Relaxed surfaces of SbSnSc2Pt2 (P-4m2)

Miller indices refer to the conventional cell with roughly a = 4.5 Å, c = 6.3 Å. A slab's termination, or an adsorbate's site, needn't be the most stable one. Unless it was free, the lattice is the bulk crystal's, which may come from another functional.

A (001) slab (4 Pt, 2 Sb, 4 Sc and 2 Sn atoms), relaxed in r2SCAN with the first 6 atoms held:
12
Lattice="4.4958 0 0 0 4.4958 0 0 0 26.0764" pbc="T T F"
Sb 0 0 6.144
Sc 2.248 2.248 6.279
Pt 0 2.248 7.814
Sc 0 0 9.392
Sn 2.248 2.248 9.392
Pt 2.248 0 10.993
Sb 0 0 12.58
Sc 2.248 2.248 12.578
Pt 0 2.248 14.185
Sc 0 0 15.744
Sn 2.248 2.248 15.784
Pt 2.248 0 17.139

A (001) slab with O added as an adsorbate (1 O, 8 Pt, 4 Sb, 8 Sc and 4 Sn atoms), relaxed in r2SCAN with the first 12 atoms held:
25
Lattice="4.4958 4.4958 0 -4.4958 4.4958 0 0 0 26.0764" pbc="T T F"
Pt -2.248 4.496 6.443
Pt 2.248 4.496 6.443
Sc 0 0 7.837
Sn -2.248 2.248 7.795
Sn 2.248 2.248 7.795
Sc 0 4.496 7.837
Pt 0 2.248 9.404
Pt 0 6.744 9.404
Sb 0 0 10.993
Sc -2.248 2.248 10.993
Sc 2.248 2.248 10.993
Sb 0 4.496 10.993
Pt -2.25 4.496 12.59
Pt 2.246 4.496 12.577
Sn 2.245 2.261 14.181
Sc 0.009 4.497 14.178
Sc 4.481 4.497 14.178
Sn 2.245 6.733 14.181
Pt -0.003 2.249 15.809
Pt -0.003 6.745 15.809
Sb -3.761 4.497 17.249
Sb -0.742 4.497 17.249
Sc 2.244 2.758 17.286
Sc 2.244 6.237 17.286
O 2.245 4.497 18.031

A (001) slab (8 Pt, 4 Sb, 8 Sc and 4 Sn atoms), relaxed in r2SCAN with the first 12 atoms held:
24
Lattice="4.4958 4.4958 0 -4.4958 4.4958 0 0 0 26.0764" pbc="T T F"
Pt -2.248 4.496 6.443
Pt 2.248 4.496 6.443
Sc 0 0 7.837
Sn -2.248 2.248 7.795
Sn 2.248 2.248 7.795
Sc 0 4.496 7.837
Pt 0 2.248 9.404
Pt 0 6.744 9.404
Sb 0 0 10.993
Sc -2.248 2.248 10.993
Sc 2.248 2.248 10.993
Sb 0 4.496 10.993
Pt -2.248 4.496 12.578
Pt 2.248 4.496 12.579
Sc -0.001 0.001 14.205
Sn -2.249 2.249 14.165
Sn 2.246 2.248 14.165
Sc -0.001 4.497 14.205
Pt -0.001 2.249 15.76
Pt -0.001 6.745 15.76
Sc 2.246 2.256 17.29
Sc 2.246 6.739 17.29
Sb -0.001 0.001 17.437
Sb -0.002 4.497 17.437

A (101) slab (6 Pt, 3 Sb, 6 Sc and 3 Sn atoms), relaxed in r2SCAN with the first 10 atoms held:
18
Lattice="4.4958 0 0 0 7.8074 0 0 0 24.089" pbc="T T F"
Sb 0 0.008 6.342
Sn 2.248 3.922 6.428
Pt 2.248 1.318 7.112
Pt 0 5.22 7.162
Sc 0 2.58 8.043
Sc 2.248 6.557 8.042
Sn 2.248 1.315 9.876
Sb 0 5.219 9.876
Pt 0 2.624 10.798
Pt 2.248 6.518 10.791
Sc 0 0.023 11.694
Sc 2.248 3.917 11.701
Sb 0 2.612 13.549
Sn 2.248 6.534 13.567
Pt 0 0.02 14.434
Pt 2.248 3.923 14.414
Sc 2.248 1.31 15.224
Sc 0 5.237 15.193

A (101) slab with O added as an adsorbate (1 O, 12 Pt, 6 Sb, 12 Sc and 6 Sn atoms), relaxed in r2SCAN with the first 20 atoms held:
37
Lattice="-8.9916 0 0 -4.4958 -7.8074 0 0 0 24.089" pbc="T T F"
Sb -8.992 -7.799 6.342
Sb -4.496 -7.799 6.342
Sn -6.744 -3.886 6.428
Sn -2.248 -3.886 6.428
Pt -11.24 -6.49 7.112
Pt -6.744 -6.49 7.112
Pt -8.992 -2.588 7.162
Pt -4.496 -2.588 7.162
Sc -8.992 -5.228 8.043
Sc -4.496 -5.228 8.043
Sc -6.744 -1.251 8.042
Sc -2.248 -1.251 8.042
Sn -11.24 -6.493 9.876
Sn -6.744 -6.493 9.876
Sb -8.992 -2.589 9.876
Sb -4.496 -2.589 9.876
Pt -8.992 -5.183 10.798
Pt -4.496 -5.183 10.798
Pt -6.744 -1.289 10.791
Pt -2.248 -1.289 10.791
Sc -13.458 -7.773 11.682
Sc -9.021 -7.773 11.682
Sc -11.24 -3.922 11.673
Sc -6.744 -3.894 11.763
Sn -2.248 -1.28 13.355
Sb -8.927 -5.163 13.67
Sb -4.561 -5.163 13.67
Sn -6.744 -1.364 13.719
Pt -11.24 -3.927 14.349
Pt -13.467 -7.776 14.401
Pt -9.012 -7.776 14.401
Pt -6.744 -3.891 14.413
Sc -11.24 -6.489 15.191
Sc -9.59 -2.26 15.591
Sc -3.898 -2.26 15.591
Sc -6.744 -7.299 15.677
O -2.248 -1.357 16.475

A (101) slab with O added as an adsorbate (1 O, 12 Pt, 6 Sb, 12 Sc and 6 Sn atoms), relaxed in r2SCAN with the first 20 atoms held:
37
Lattice="-8.9916 0 0 -4.4958 -7.8074 0 0 0 24.089" pbc="T T F"
Sb -8.992 -7.799 6.342
Sb -4.496 -7.799 6.342
Sn -6.744 -3.886 6.428
Sn -2.248 -3.886 6.428
Pt -11.24 -6.49 7.112
Pt -6.744 -6.49 7.112
Pt -8.992 -2.588 7.162
Pt -4.496 -2.588 7.162
Sc -8.992 -5.228 8.043
Sc -4.496 -5.228 8.043
Sc -6.744 -1.251 8.042
Sc -2.248 -1.251 8.042
Sn -11.24 -6.493 9.876
Sn -6.744 -6.493 9.876
Sb -8.992 -2.589 9.876
Sb -4.496 -2.589 9.876
Pt -8.992 -5.183 10.798
Pt -4.496 -5.183 10.798
Pt -6.744 -1.289 10.791
Pt -2.248 -1.289 10.791
Sc -8.992 -7.777 11.746
Sc -11.207 -3.871 11.68
Sc -6.776 -3.871 11.68
Sc -8.992 -0.018 11.681
Sb -4.496 -5.199 13.357
Sb -8.992 -5.257 13.645
Sn -6.668 -1.249 13.701
Sn -2.324 -1.249 13.701
Pt -8.992 -7.772 14.417
Pt -11.213 -3.879 14.381
Pt -6.77 -3.879 14.381
Pt -8.992 -0.02 14.408
Sc -8.992 -2.596 15.18
Sc -11.874 -6.114 15.644
Sc -6.109 -6.114 15.644
Sc -4.496 -3.259 15.597
O -4.496 -5.168 16.47

A (101) slab with O added as an adsorbate (1 O, 12 Pt, 6 Sb, 12 Sc and 6 Sn atoms), relaxed in r2SCAN with the first 20 atoms held:
37
Lattice="-8.9916 0 0 -4.4958 -7.8074 0 0 0 24.089" pbc="T T F"
Sb -8.992 -7.799 6.342
Sb -4.496 -7.799 6.342
Sn -6.744 -3.886 6.428
Sn -2.248 -3.886 6.428
Pt -11.24 -6.49 7.112
Pt -6.744 -6.49 7.112
Pt -8.992 -2.588 7.162
Pt -4.496 -2.588 7.162
Sc -8.992 -5.228 8.043
Sc -4.496 -5.228 8.043
Sc -6.744 -1.251 8.042
Sc -2.248 -1.251 8.042
Sn -11.24 -6.493 9.876
Sn -6.744 -6.493 9.876
Sb -8.992 -2.589 9.876
Sb -4.496 -2.589 9.876
Pt -8.992 -5.183 10.798
Pt -4.496 -5.183 10.798
Pt -6.744 -1.289 10.791
Pt -2.248 -1.289 10.791
Sc -8.991 -7.804 11.622
Sc -4.496 -7.767 11.734
Sc -6.715 -3.886 11.71
Sc -2.278 -3.885 11.71
Sb -8.993 -5.19 13.418
Sn -6.788 -1.271 13.619
Sn -2.201 -1.271 13.619
Sb -4.496 -5.298 13.685
Pt -4.495 -0.096 14.224
Pt -11.213 -3.892 14.433
Pt -6.772 -3.893 14.431
Pt -8.99 -0.073 14.443
Sc -4.495 -2.671 15.143
Sc -8.992 -2.7 15.293
Sc -10.627 -6.277 15.627
Sc -7.362 -6.279 15.628
O -8.995 -6.118 16.632

A (101) slab (12 Pt, 6 Sb, 12 Sc and 6 Sn atoms), relaxed in r2SCAN with the first 20 atoms held:
36
Lattice="-8.9916 0 0 -4.4958 -7.8074 0 0 0 24.089" pbc="T T F"
Sb -8.992 -7.799 6.342
Sb -4.496 -7.799 6.342
Sn -6.744 -3.886 6.428
Sn -2.248 -3.886 6.428
Pt -11.24 -6.49 7.112
Pt -6.744 -6.49 7.112
Pt -8.992 -2.588 7.162
Pt -4.496 -2.588 7.162
Sc -8.992 -5.228 8.043
Sc -4.496 -5.228 8.043
Sc -6.744 -1.251 8.042
Sc -2.248 -1.251 8.042
Sn -11.24 -6.493 9.876
Sn -6.744 -6.493 9.876
Sb -8.992 -2.589 9.876
Sb -4.496 -2.589 9.876
Pt -8.992 -5.183 10.798
Pt -4.496 -5.183 10.798
Pt -6.744 -1.289 10.791
Pt -2.248 -1.289 10.791
Sc -8.992 -7.785 11.698
Sc -4.495 -7.785 11.698
Sc -6.744 -3.89 11.702
Sc -2.248 -3.889 11.703
Sb -8.992 -5.196 13.55
Sb -4.496 -5.196 13.55
Sn -6.744 -1.273 13.569
Sn -2.248 -1.273 13.569
Pt -8.991 -7.787 14.44
Pt -4.496 -7.787 14.44
Pt -6.744 -3.884 14.415
Pt -2.248 -3.885 14.417
Sc -11.24 -6.495 15.231
Sc -6.744 -6.498 15.229
Sc -8.99 -2.57 15.2
Sc -4.498 -2.57 15.2
